Relaxed point defects in ZnBeTe2 (Pmc21)

Each is one defect in a periodic cell, named by the atoms that it adds and removes. Nearby atoms may have rearranged, and its site needn't be the most stable one. Unless it was free, the lattice is the bulk crystal's, which may come from another functional.

One interstitial H atom (Be12HTe24Zn12, charge +1), loosely relaxed in r2SCAN:
49
Lattice="0 7.2055 -6.8429 0 7.2055 6.8429 12.4146 0 0" pbc="T T T"
Te 2.059 6.074 -4.467
Te 6.181 6.115 -4.477
Te 10.3 6.065 -4.461
Te 12.382 9.197 -4.399
Te 4.117 9.501 -4.272
Te 8.246 9.493 -4.279
Zn 4.145 4.814 -3.482
Zn 8.211 4.811 -3.482
Zn 12.393 4.796 -3.502
Be 2.138 8.294 -3.489
Be 10.223 8.285 -3.487
Be 6.182 8.35 -3.511
Te 2.062 8.281 -1.051
Te 6.179 8.273 -1.053
Te 10.299 8.284 -1.048
Te 4.117 4.884 -0.854
Te 8.246 4.889 -0.855
Te 12.389 4.892 -0.854
Te 4.114 12.083 -0.832
Te 8.247 12.085 -0.833
Te 12.388 12.1 -0.814
Zn 12.386 2.364 -0.238
Zn 4.136 2.373 -0.062
Zn 8.222 2.378 -0.067
Be 2.051 6.024 -0.124
Be 6.182 6.028 -0.09
Be 10.315 6.026 -0.121
Zn 12.391 9.527 -0.097
Zn 4.136 9.568 -0.053
Zn 8.218 9.569 -0.056
Be 2.065 13.242 -0.088
Be 6.181 13.239 -0.094
Be 10.298 13.241 -0.083
Te 2.12 6.133 2.343
Te 6.174 6.095 2.376
Te 10.238 6.13 2.35
Te 12.386 9.492 2.543
Te 4.135 9.517 2.573
Te 8.228 9.515 2.568
H 12.376 3.608 2.954
Be 6.182 8.347 3.333
Be 2.08 8.39 3.305
Be 10.283 8.39 3.308
Zn 4.136 4.792 3.397
Zn 8.208 4.787 3.395
Zn 12.391 5.454 3.53
Te 2.072 8.281 5.773
Te 6.182 8.279 5.793
Te 10.284 8.278 5.776

One interstitial H atom (Be12HTe24Zn12, charge -1), loosely relaxed in r2SCAN:
49
Lattice="0 7.2055 -6.8429 0 7.2055 6.8429 12.4146 0 0" pbc="T T T"
Te 2.064 6.071 -4.477
Te 6.154 6.071 -4.447
Te 10.398 6.076 -4.447
Te 0.008 9.462 -4.286
Te 4.132 9.464 -4.285
Te 8.276 9.492 -4.251
Zn 8.278 4.826 -3.566
Be 2.069 8.32 -3.508
Be 6.21 8.33 -3.516
Be 10.346 8.333 -3.512
Zn 0.062 4.754 -3.395
Zn 4.069 4.756 -3.391
Te 6.242 8.334 -1.055
Te 10.317 8.333 -1.052
Te 6.168 1.079 -1.014
Te 10.388 1.074 -1.009
Te 2.065 8.223 -1.047
Te 8.276 4.725 -0.943
Te -0.001 12.042 -0.854
Te 4.137 12.043 -0.855
Te 4.148 4.884 -0.821
Te 12.406 4.885 -0.826
Te 8.273 12.186 -0.793
Be 2.069 5.9 -0.161
Zn 0.065 2.416 -0.104
Zn 4.071 2.414 -0.105
Zn 0.014 9.513 -0.055
Zn 4.122 9.51 -0.06
Zn 8.279 9.697 -0.097
Be 2.069 13.183 -0.09
Be 10.389 13.246 -0.064
Be 6.162 13.251 -0.065
Zn 8.278 2.265 -0.027
Be 7.102 6.457 0.232
Be 9.463 6.453 0.232
H 8.28 7.093 0.74
Te 2.069 6.067 2.352
Te 6.21 6.075 2.461
Te 10.353 6.077 2.462
Te 0.002 9.456 2.574
Te 4.137 9.458 2.573
Te 8.278 9.497 2.571
Zn 0.039 4.765 3.342
Zn 4.105 4.769 3.339
Be 2.071 8.304 3.332
Zn 8.281 4.819 3.442
Be 6.216 8.335 3.37
Be 10.34 8.335 3.374
Te 2.067 8.21 5.792

One interstitial H atom (Be12HTe24Zn12, atomic moments summing to 0.6 μB), loosely relaxed in r2SCAN:
49
Lattice="0 7.2055 -6.8429 0 7.2055 6.8429 12.4146 0 0" pbc="T T T"
Te 2.063 6.074 -4.474
Te 6.171 6.071 -4.456
Te 10.377 6.075 -4.45
Te 0.007 9.452 -4.278
Te 4.137 9.456 -4.282
Te 8.28 9.479 -4.248
Zn 8.277 4.792 -3.575
Zn 0.032 4.765 -3.454
Zn 4.092 4.764 -3.452
Be 2.072 8.319 -3.508
Be 6.213 8.323 -3.514
Be 10.345 8.327 -3.504
Te 6.223 8.324 -1.057
Te 6.174 1.075 -1.022
Te 2.065 8.279 -1.042
Te 10.335 8.313 -1.05
Te 8.27 4.712 -0.947
Te 0.128 4.848 -0.864
Te 4.037 4.86 -0.864
Te 12.41 12.062 -0.85
Te 4.138 12.062 -0.848
Te 8.276 12.176 -0.807
Zn 0.049 2.379 -0.075
Zn 4.093 2.39 -0.087
Be 2.072 6.049 -0.064
Zn 8.279 9.687 -0.105
Be 2.064 13.192 -0.09
Be 6.167 13.247 -0.074
Be 10.379 13.245 -0.07
Zn 8.279 2.253 -0.016
Zn 0.002 9.554 -0.04
Zn 4.129 9.552 -0.047
Be 7.1 6.465 0.233
Be 9.441 6.46 0.237
H 8.272 7.092 0.755
Te 2.074 6.079 2.398
Te 6.202 6.061 2.45
Te 10.365 6.057 2.443
Te 4.141 9.459 2.579
Te 8.278 9.475 2.559
Te 12.41 9.457 2.585
Be 2.069 8.325 3.345
Zn 0.036 4.748 3.358
Zn 4.115 4.752 3.359
Zn 8.28 4.801 3.422
Be 6.213 8.325 3.36
Be 10.338 8.321 3.362
Te 2.072 8.224 5.802
Te 10.387 8.276 5.823
